Relaxed surfaces of Sr2Ga2O5 (Pbca)

Miller indices refer to the conventional cell with roughly a = 9.5 Å, b = 10.5 Å, c = 10.1 Å. A slab's termination, or an adsorbate's site, needn't be the most stable one. Unless it was free, the lattice is the bulk crystal's, which may come from another functional.

A (100) slab (32 Ga, 80 O and 32 Sr atoms), relaxed in r2SCAN:
144
Lattice="10.1314 0 0 0 10.5182 0 0 0 34.4119" pbc="T T F"
Sr 2.744 1.932 7.903
Sr 7.81 3.327 7.903
O 10.049 2.153 8.012
O 4.984 3.106 8.012
O 6.524 5.564 8.025
O 1.458 10.213 8.025
Ga 10.094 0.471 8.648
Ga 5.029 4.788 8.648
O 3.937 0.225 9.233
O 9.003 5.034 9.233
O 3.78 5.857 9.375
O 8.846 9.921 9.375
Ga 7.422 5.81 9.666
Ga 2.357 9.967 9.666
Sr 10.095 7.478 9.938
Sr 5.03 8.299 9.938
O 7.685 2.113 10.05
O 2.619 3.146 10.05
Sr 5.197 1.978 10.17
Sr 0.132 3.281 10.17
O 7.489 7.495 10.227
O 2.424 8.282 10.227
Ga 7.9 0.376 10.616
Ga 2.834 4.883 10.616
O 1.11 0.582 10.661
O 6.176 4.677 10.661
O 1.196 5.618 11.146
O 6.262 10.159 11.146
Ga 5.372 5.458 12.181
Ga 0.306 10.319 12.181
O 8.734 0.516 12.275
O 3.669 4.743 12.275
O 5.164 7.275 12.298
O 0.098 8.502 12.298
Sr 2.55 2.206 12.456
Sr 7.616 3.053 12.456
Sr 2.566 7.512 12.475
Sr 7.631 8.266 12.475
O 5.222 1.978 12.623
O 0.156 3.281 12.623
Ga 5.381 0.15 12.746
Ga 0.316 5.109 12.746
O 8.702 5.682 12.727
O 3.636 10.096 12.727
O 1.186 0.368 13.764
O 6.252 4.891 13.764
O 1.223 5.939 14.129
O 6.289 9.838 14.129
Ga 7.869 5.632 14.402
Ga 2.804 10.145 14.402
O 7.45 2.141 14.819
Sr 9.991 2.198 14.809
O 2.384 3.118 14.819
Sr 4.926 3.061 14.809
Sr 5.121 7.506 14.839
Sr 0.055 8.271 14.839
O 7.664 7.376 14.86
O 2.598 8.402 14.86
Ga 7.242 0.395 15.293
Ga 2.176 4.864 15.293
O 3.752 0.671 15.596
O 8.818 4.588 15.596
O 3.815 5.628 15.832
O 8.88 10.149 15.832
O 6.408 0.483 16.972
O 1.343 4.776 16.972
Ga 9.747 5.423 16.978
Ga 4.681 10.355 16.978
O 9.935 7.244 17.095
O 4.869 8.534 17.095
Sr 2.447 2.241 17.203
Sr 7.513 3.018 17.203
Sr 2.447 7.5 17.209
Sr 7.513 8.277 17.209
O 9.935 1.984 17.317
O 4.869 3.275 17.317
Ga 9.747 0.164 17.434
Ga 4.681 5.096 17.434
O 6.408 5.743 17.44
O 1.343 10.035 17.44
O 3.815 0.369 18.58
O 8.88 4.89 18.58
O 3.752 5.93 18.816
O 8.818 9.847 18.816
Ga 7.242 5.654 19.119
Ga 2.176 10.123 19.119
O 7.664 2.117 19.552
Sr 5.121 2.247 19.573
Sr 0.055 3.012 19.573
O 2.598 3.142 19.552
O 7.45 7.4 19.593
Sr 9.991 7.457 19.603
Sr 4.926 8.32 19.603
O 2.384 8.377 19.593
Ga 7.869 0.373 20.01
Ga 2.804 4.886 20.01
O 1.223 0.68 20.282
O 6.289 4.579 20.282
O 1.186 5.627 20.648
O 6.252 10.15 20.648
O 8.702 0.423 21.685
O 3.636 4.836 21.685
Ga 5.381 5.409 21.666
Ga 0.316 10.368 21.666
O 5.222 7.237 21.789
O 0.156 8.54 21.789
Sr 2.566 2.253 21.937
Sr 7.631 3.006 21.937
Sr 2.55 7.465 21.956
Sr 7.616 8.312 21.956
O 5.164 2.016 22.113
O 0.098 3.243 22.113
O 8.734 5.775 22.137
O 3.669 10.002 22.137
Ga 5.372 0.199 22.231
Ga 0.306 5.06 22.231
O 1.196 0.359 23.266
O 6.262 4.9 23.266
Ga 7.9 5.635 23.796
O 1.11 5.841 23.751
O 6.176 9.936 23.751
Ga 2.834 10.143 23.796
O 7.489 2.236 24.185
O 2.424 3.023 24.185
Sr 5.197 7.238 24.242
Sr 0.132 8.54 24.242
O 7.685 7.372 24.361
O 2.619 8.405 24.361
Sr 10.095 2.219 24.474
Sr 5.03 3.04 24.474
Ga 7.422 0.551 24.746
Ga 2.357 4.708 24.746
O 3.78 0.597 25.037
O 8.846 4.662 25.037
O 3.937 5.484 25.179
O 9.003 10.293 25.179
Ga 10.094 5.73 25.763
Ga 5.029 10.047 25.763
O 6.524 0.305 26.386
O 1.458 4.954 26.386
O 10.049 7.412 26.399
O 4.984 8.365 26.399
Sr 2.744 7.191 26.509
Sr 7.81 8.586 26.509

A (100) slab (32 Ga, 80 O and 32 Sr atoms), relaxed in r2SCAN:
144
Lattice="10.1314 0 0 0 10.5182 0 0 0 34.4294" pbc="T T F"
O 7.702 2.133 7.568
O 2.636 3.126 7.568
Sr 0.17 2.204 7.669
Sr 5.235 3.055 7.669
O 1.261 0.424 8.622
O 6.327 4.835 8.622
Ga 7.402 0.828 8.763
Ga 2.336 4.431 8.763
O 1.503 6.038 8.883
O 6.569 9.739 8.883
O 5.791 1.66 9.735
O 0.725 3.599 9.735
O 8.89 1.064 9.885
O 3.825 4.196 9.885
Sr 7.622 7.81 9.929
Sr 2.556 7.967 9.929
Sr 2.682 1.823 10
Sr 7.748 3.436 10
Ga 5.251 5.42 9.955
Ga 0.185 10.358 9.955
O 4.899 7.18 10.138
O 9.964 8.597 10.138
Ga 0.437 5.388 10.307
Ga 5.503 10.389 10.307
O 8.781 5.604 10.51
O 3.715 10.174 10.51
O 1.19 0.356 11.555
O 6.255 4.903 11.555
O 1.288 5.993 11.811
O 6.354 9.784 11.811
Ga 7.87 5.614 12.206
Ga 2.804 10.163 12.206
O 7.443 2.162 12.443
Sr 10.012 2.284 12.371
Sr 4.946 2.975 12.371
O 2.377 3.097 12.443
O 7.689 7.378 12.497
Sr 5.116 7.509 12.53
Sr 0.05 8.268 12.53
O 2.624 8.4 12.497
Ga 7.276 0.409 12.924
Ga 2.21 4.85 12.924
O 3.826 0.7 13.294
O 8.892 4.559 13.294
O 3.828 5.628 13.484
O 8.894 10.149 13.484
O 6.465 0.491 14.628
O 1.4 4.768 14.628
Ga 9.806 5.404 14.688
Ga 4.741 10.373 14.688
Sr 2.478 2.253 14.83
Sr 7.543 3.006 14.83
O 9.951 7.227 14.79
O 4.885 8.55 14.79
O 9.973 1.998 14.871
O 4.907 3.261 14.871
Sr 2.468 7.468 14.86
Sr 7.533 8.31 14.86
Ga 9.792 0.18 15.044
Ga 4.726 5.079 15.044
O 6.459 5.717 15.078
O 1.393 10.06 15.078
O 3.84 0.407 16.252
O 8.906 4.852 16.252
O 3.822 5.9 16.459
O 8.888 9.877 16.459
Ga 7.28 5.642 16.771
Ga 2.214 10.136 16.771
O 7.721 2.134 17.206
Sr 5.171 2.286 17.173
Sr 0.106 2.973 17.173
O 2.655 3.125 17.206
O 7.476 7.393 17.224
O 2.41 8.384 17.224
Sr 10.026 7.545 17.257
Sr 4.96 8.232 17.257
Ga 7.917 0.383 17.658
Ga 2.852 4.876 17.658
O 1.243 0.641 17.97
O 6.309 4.618 17.97
O 1.226 5.666 18.177
O 6.291 10.111 18.177
O 8.738 0.458 19.352
O 3.672 4.801 19.352
Ga 5.406 5.439 19.385
Ga 0.34 10.338 19.385
O 5.246 1.968 19.639
Sr 2.598 2.208 19.569
Sr 7.664 3.051 19.569
O 0.181 3.291 19.639
O 5.224 7.257 19.558
Sr 2.588 7.512 19.6
Sr 7.654 8.266 19.6
O 0.159 8.52 19.558
Ga 5.391 0.145 19.742
Ga 0.325 5.114 19.742
O 8.732 5.75 19.802
O 3.666 10.027 19.802
O 1.237 0.369 20.945
O 6.303 4.89 20.945
O 1.24 5.959 21.135
O 6.306 9.818 21.135
Ga 7.921 5.668 21.505
Ga 2.855 10.109 21.505
O 7.508 2.118 21.933
Sr 10.081 2.25 21.9
Sr 5.016 3.009 21.9
O 2.442 3.141 21.933
O 7.754 7.422 21.987
O 2.688 8.356 21.987
Sr 5.185 7.543 22.059
Sr 0.12 8.234 22.059
Ga 7.327 0.355 22.223
Ga 2.262 4.904 22.223
O 3.777 0.734 22.618
O 8.843 4.525 22.618
O 3.876 5.615 22.875
O 8.942 10.162 22.875
O 6.416 0.344 23.919
O 1.351 4.915 23.919
Ga 4.629 0.129 24.122
Ga 9.694 5.13 24.122
O 0.167 1.921 24.291
O 5.233 3.338 24.291
Sr 2.383 7.082 24.429
Sr 7.449 8.696 24.429
Ga 9.946 0.161 24.474
Sr 7.576 2.551 24.501
Sr 2.51 2.708 24.501
Ga 4.881 5.098 24.474
O 6.307 6.323 24.544
O 1.241 9.455 24.544
O 9.406 6.919 24.695
O 4.34 8.858 24.695
O 3.563 0.779 25.546
O 8.628 4.48 25.546
Ga 7.795 6.088 25.667
Ga 2.729 9.69 25.667
O 3.805 5.683 25.808
O 8.87 10.094 25.808
Sr 4.896 7.463 26.76
Sr 9.962 8.314 26.76
O 7.495 7.393 26.862
O 2.43 8.385 26.862

A (001) slab (32 Ga, 80 O and 32 Sr atoms), relaxed in r2SCAN with the first 84 atoms held:
144
Lattice="9.4906 0 0 0 10.5182 0 0 0 35.8572" pbc="T T F"
Ga 4.305 0.38 12.551
Ga 0.44 5.639 12.551
O 4.767 2.128 12.766
Sr 2.388 3.018 12.814
O 9.469 7.387 12.766
Sr 2.357 8.277 12.814
Sr 7.133 3.018 12.911
Sr 7.103 8.277 12.911
O 0.021 2.128 12.96
O 4.724 7.387 12.96
Ga 9.051 0.38 13.175
Ga 5.185 5.639 13.175
O 7.375 0.486 14.018
O 6.861 5.745 14.018
O 3.988 4.601 14.127
O 0.758 9.86 14.127
O 1.004 4.862 14.172
O 3.741 10.121 14.172
Ga 2.157 0.16 15.047
Ga 2.588 5.419 15.047
O 2.281 1.98 15.233
O 2.464 7.239 15.233
Sr 4.769 2.267 15.306
Sr 9.467 7.527 15.306
Sr 0.024 2.992 15.486
Sr 4.721 8.251 15.486
O 7.027 3.279 15.558
O 7.209 8.538 15.558
Ga 6.902 5.099 15.744
Ga 7.334 10.358 15.744
O 5.75 0.397 16.619
O 8.486 5.656 16.619
O 8.733 0.658 16.665
O 5.503 5.917 16.665
O 2.63 4.774 16.774
O 2.115 10.033 16.774
Ga 4.305 4.879 17.617
Ga 0.44 10.138 17.617
O 4.767 3.131 17.831
O 9.469 8.39 17.831
Sr 2.388 2.241 17.88
Sr 2.357 7.501 17.88
Sr 7.133 2.241 17.977
O 0.021 3.131 18.026
Sr 7.103 7.501 17.977
O 4.724 8.39 18.026
Ga 9.051 4.879 18.24
Ga 5.185 10.138 18.24
O 7.375 4.774 19.084
O 6.861 10.033 19.084
O 1.004 0.397 19.238
O 3.988 0.658 19.192
O 3.741 5.656 19.238
O 0.758 5.917 19.192
Ga 2.157 5.099 20.113
Ga 2.588 10.358 20.113
O 2.281 3.279 20.299
O 2.464 8.538 20.299
Sr 4.769 2.992 20.371
Sr 9.467 8.251 20.371
O 7.027 1.98 20.624
Sr 0.024 2.267 20.552
O 7.209 7.239 20.624
Sr 4.721 7.527 20.552
Ga 6.902 0.16 20.81
Ga 7.334 5.419 20.81
O 8.733 4.601 21.731
O 5.75 4.862 21.685
O 5.503 9.86 21.731
O 8.486 10.121 21.685
O 2.63 0.486 21.839
O 2.115 5.745 21.839
Ga 4.305 0.38 22.683
Ga 0.44 5.639 22.683
O 4.767 2.128 22.897
Sr 2.388 3.018 22.946
O 9.469 7.387 22.897
Sr 2.357 8.277 22.946
Sr 7.133 3.018 23.043
Sr 7.103 8.277 23.043
O 0.021 2.128 23.092
O 4.724 7.387 23.092
Ga 9.051 0.38 23.306
Ga 5.185 5.639 23.306
O 4.685 1.672 7.951
Sr 2.362 2.185 7.998
O 0.06 6.931 7.951
Sr 2.384 7.444 7.998
Ga 5.226 0.081 8.465
Ga 9.01 5.34 8.465
O 0.871 4.157 8.714
O 3.875 9.416 8.714
O 1.162 0.436 8.992
O 7.401 4.808 9.034
O 3.584 5.695 8.992
O 6.835 10.067 9.034
Sr 5.263 3.391 9.685
Sr 8.972 8.65 9.685
Ga 2.331 4.752 9.939
Ga 2.414 10.011 9.939
O 2.793 2.993 10.188
O 1.953 8.252 10.188
Sr 9.464 2.259 10.43
Sr 4.772 7.518 10.43
O 7.057 2.056 10.634
O 7.179 7.315 10.634
Ga 6.89 0.274 10.795
Ga 7.345 5.533 10.795
O 5.722 4.943 11.517
O 8.514 10.202 11.517
O 2.718 0.156 11.608
O 8.719 4.608 11.589
O 2.027 5.415 11.608
O 5.517 9.867 11.589
O 7.464 0.156 24.25
O 6.772 5.415 24.25
O 3.973 4.608 24.268
O 0.977 4.943 24.34
O 0.772 9.867 24.268
O 3.768 10.202 24.34
Ga 2.145 0.274 25.063
Ga 2.6 5.533 25.063
O 2.312 2.056 25.223
O 2.433 7.315 25.223
Sr 4.718 2.259 25.427
Sr 0.027 7.518 25.427
O 7.538 2.993 25.669
O 6.698 8.252 25.669
Ga 7.076 4.752 25.919
Ga 7.159 10.011 25.919
Sr 0.518 3.391 26.172
Sr 4.227 8.65 26.172
O 2.655 4.808 26.823
O 2.09 10.067 26.823
O 5.907 0.436 26.865
O 8.329 5.695 26.865
O 5.616 4.157 27.143
O 8.62 9.416 27.143
Ga 0.481 0.081 27.392
Ga 4.264 5.34 27.392
O 9.431 1.672 27.907
Sr 7.107 2.185 27.859
O 4.805 6.931 27.907
Sr 7.129 7.444 27.859

A (010) slab (16 Ga, 40 O and 16 Sr atoms), relaxed in r2SCAN with the first 28 atoms held:
72
Lattice="9.4906 0 0 0 10.1314 0 0 0 26.6945" pbc="T T F"
O 8.486 1.223 11.115
O 3.741 3.842 11.115
O 2.115 6.443 11.203
O 6.861 8.754 11.203
O 5.503 1.269 11.376
O 0.758 3.797 11.376
O 7.209 5.228 12.698
O 2.464 9.969 12.698
O 9.469 7.501 12.846
O 4.724 7.696 12.846
Sr 2.357 2.484 12.959
Sr 7.103 2.581 12.959
Sr 4.721 5.156 12.985
Sr 9.467 10.041 12.985
Sr 4.721 0.09 13.709
Sr 9.467 4.976 13.709
Sr 2.357 7.55 13.735
Sr 7.103 7.647 13.735
O 9.469 2.436 13.849
O 4.724 2.63 13.849
O 7.209 0.162 13.997
O 2.464 4.903 13.997
O 5.503 6.335 15.319
O 0.758 8.862 15.319
O 2.115 1.378 15.491
O 6.861 3.688 15.491
O 8.486 6.289 15.58
O 3.741 8.908 15.58
Sr 2.276 2.488 8.103
Sr 7.021 2.578 8.103
O 9.463 2.153 8.57
O 4.717 2.913 8.57
O 6.946 0.405 8.739
O 2.201 4.661 8.739
Sr 4.415 5.328 8.894
Sr 9.16 9.869 8.894
O 8.743 6.468 10.038
O 3.998 8.729 10.038
O 2.756 1.293 10.122
O 7.501 3.772 10.122
Ga 4.356 2.26 10.307
Ga 9.101 2.805 10.307
O 5.733 6.206 10.5
O 0.988 8.991 10.5
Ga 6.812 0.306 10.559
Ga 2.067 4.76 10.559
Ga 7.433 5.52 10.873
Ga 2.687 9.677 10.873
Ga 0.472 7.295 11.088
Ga 5.218 7.902 11.088
Ga 0.472 2.23 15.606
Ga 5.218 2.836 15.606
Ga 7.433 0.454 15.821
Ga 2.687 4.612 15.821
Ga 6.812 5.371 16.136
Ga 2.067 9.826 16.136
O 5.733 1.14 16.194
O 0.988 3.925 16.194
Ga 4.356 7.326 16.388
Ga 9.101 7.871 16.388
O 2.756 6.359 16.572
O 7.501 8.838 16.572
O 8.743 1.402 16.656
O 3.998 3.664 16.656
Sr 4.415 0.263 17.8
Sr 9.16 4.803 17.8
O 6.946 5.471 17.956
O 2.201 9.726 17.956
O 9.463 7.218 18.125
O 4.717 7.979 18.125
Sr 2.276 7.554 18.591
Sr 7.021 7.644 18.591

A (101) slab (32 Ga, 80 O and 32 Sr atoms), relaxed in r2SCAN with the first 50 atoms held:
144
Lattice="10.5182 0 0 0 13.8823 0 0 0 30.7611" pbc="T T F"
O 10.033 0.792 13.047
O 0.658 11.629 13.334
O 5.656 11.765 13.546
Sr 7.527 3.326 13.605
Sr 2.992 10.235 13.57
Sr 2.241 13.681 13.605
Sr 7.501 13.702 13.627
Sr 2.992 3.162 13.693
Sr 3.018 6.669 13.671
Sr 8.277 6.69 13.693
Sr 7.527 10.136 13.728
O 4.862 8.606 13.752
O 9.86 8.741 13.964
O 0.486 5.696 14.251
O 5.745 6.048 14.626
Ga 10.138 1.322 14.846
Ga 10.358 11.914 14.985
O 0.658 2.836 15.07
O 5.656 3.038 15.218
O 8.538 11.863 15.203
O 8.39 1.481 15.33
Ga 5.639 7.808 15.272
O 2.128 8.393 15.298
O 3.279 11.988 15.336
Ga 5.099 12.209 15.3
O 3.131 1.31 15.431
O 8.538 4.685 15.425
Ga 10.358 4.465 15.461
O 7.387 8.28 15.463
Ga 0.38 8.865 15.489
O 0.397 13.635 15.543
O 3.279 4.81 15.558
O 5.917 13.838 15.692
Ga 5.099 4.759 15.776
Ga 4.879 1.469 15.915
O 0.486 10.626 16.135
O 5.745 10.978 16.51
O 4.601 7.932 16.797
Sr 2.267 6.538 17.033
O 10.121 8.068 17.009
Sr 2.241 2.972 17.134
Sr 3.018 9.984 17.068
Sr 8.277 10.005 17.09
Sr 8.251 13.512 17.068
Sr 7.501 2.993 17.157
O 0.397 4.909 17.215
Sr 8.251 6.439 17.191
Sr 2.267 13.347 17.156
O 5.917 5.044 17.427
O 4.774 1.999 17.714
O 5.311 13.423 7.571
Ga 4.498 11.944 8.093
O 5.51 10.452 8.269
O 2.832 12.045 8.616
O 5.888 7.595 8.807
O 3.46 5.291 8.889
Ga 5.054 6.004 8.913
O 2.926 8.603 8.884
O 7.411 1.225 8.953
Ga 4.651 9.002 9.007
Ga 5.835 0.405 9.058
O 6.357 4.935 9.628
O 4.522 1.419 9.967
Sr 8.207 3.126 10.012
Sr 2.089 13.836 10.007
O 10.371 1.77 10.091
Sr 2.967 3.339 10.197
Sr 2.187 6.859 10.236
Sr 2.021 10.466 10.161
Sr 7.987 6.89 10.273
Sr 6.997 10.639 10.293
O 0.28 12.391 10.437
Sr 8.79 13.826 10.397
O 5.954 12.831 10.479
O 4.836 9.552 10.859
O 10.108 9.684 11.102
Ga 5.732 5.031 11.465
O 4.665 6.562 11.493
Ga 5.417 1.708 11.587
O 10.13 6.716 11.618
O 7.24 1.705 11.81
Ga 10.102 11.438 11.821
O 3.15 12.154 11.817
Ga 0.222 2.049 11.862
O 2.088 4.962 11.917
O 7.225 8.383 11.918
O 2.043 1.771 11.957
O 4.84 3.502 11.96
O 7.436 5.211 12.023
Ga 5.387 8.223 11.991
O 8.325 11.848 12.025
Ga 4.877 12.68 12.015
O 9.854 3.671 12.206
O 1.988 8.419 12.173
Ga 0.165 8.432 12.31
Ga 0.356 5.166 12.462
O 4.805 0.501 12.824
O 10.065 2.29 17.937
Ga 5.615 11.508 18.299
Ga 5.424 8.242 18.451
O 7.247 8.255 18.589
O 4.594 13.002 18.555
Ga 10.136 3.993 18.746
O 3.066 4.826 18.736
O 2.177 11.463 18.738
O 7.303 1.021 18.804
O 1.966 8.29 18.843
Ga 0.128 8.451 18.77
O 7.347 11.712 18.844
O 10.099 13.172 18.801
Ga 5.481 0.742 18.899
O 8.409 4.519 18.944
Ga 4.843 5.236 18.94
O 1.981 1.086 18.951
O 4.871 9.957 19.143
Ga 0.158 1.083 19.174
O 9.924 10.111 19.269
Ga 0.472 11.643 19.296
O 4.849 6.99 19.659
O 10.095 7.122 19.902
O 0.695 3.842 20.282
O 5.539 4.283 20.324
Sr 3.53 2.848 20.364
Sr 1.738 6.035 20.468
Sr 2.728 9.783 20.489
Sr 7.447 9.814 20.526
Sr 7.28 6.208 20.6
Sr 8.226 13.335 20.564
O 5.112 1.022 20.67
Sr 2.948 13.548 20.749
O 9.781 1.372 20.794
Sr 7.348 2.837 20.754
O 1.098 11.739 21.133
Ga 0.575 2.387 21.703
O 2.152 1.566 21.808
Ga 9.91 7.671 21.754
Ga 10.313 10.669 21.848
O 8.185 8.071 21.877
O 8.72 11.382 21.872
O 0.629 9.078 21.954
O 8.091 4.628 22.145
O 0.251 6.222 22.492
Ga 9.757 4.73 22.668
O 0.052 3.25 23.19
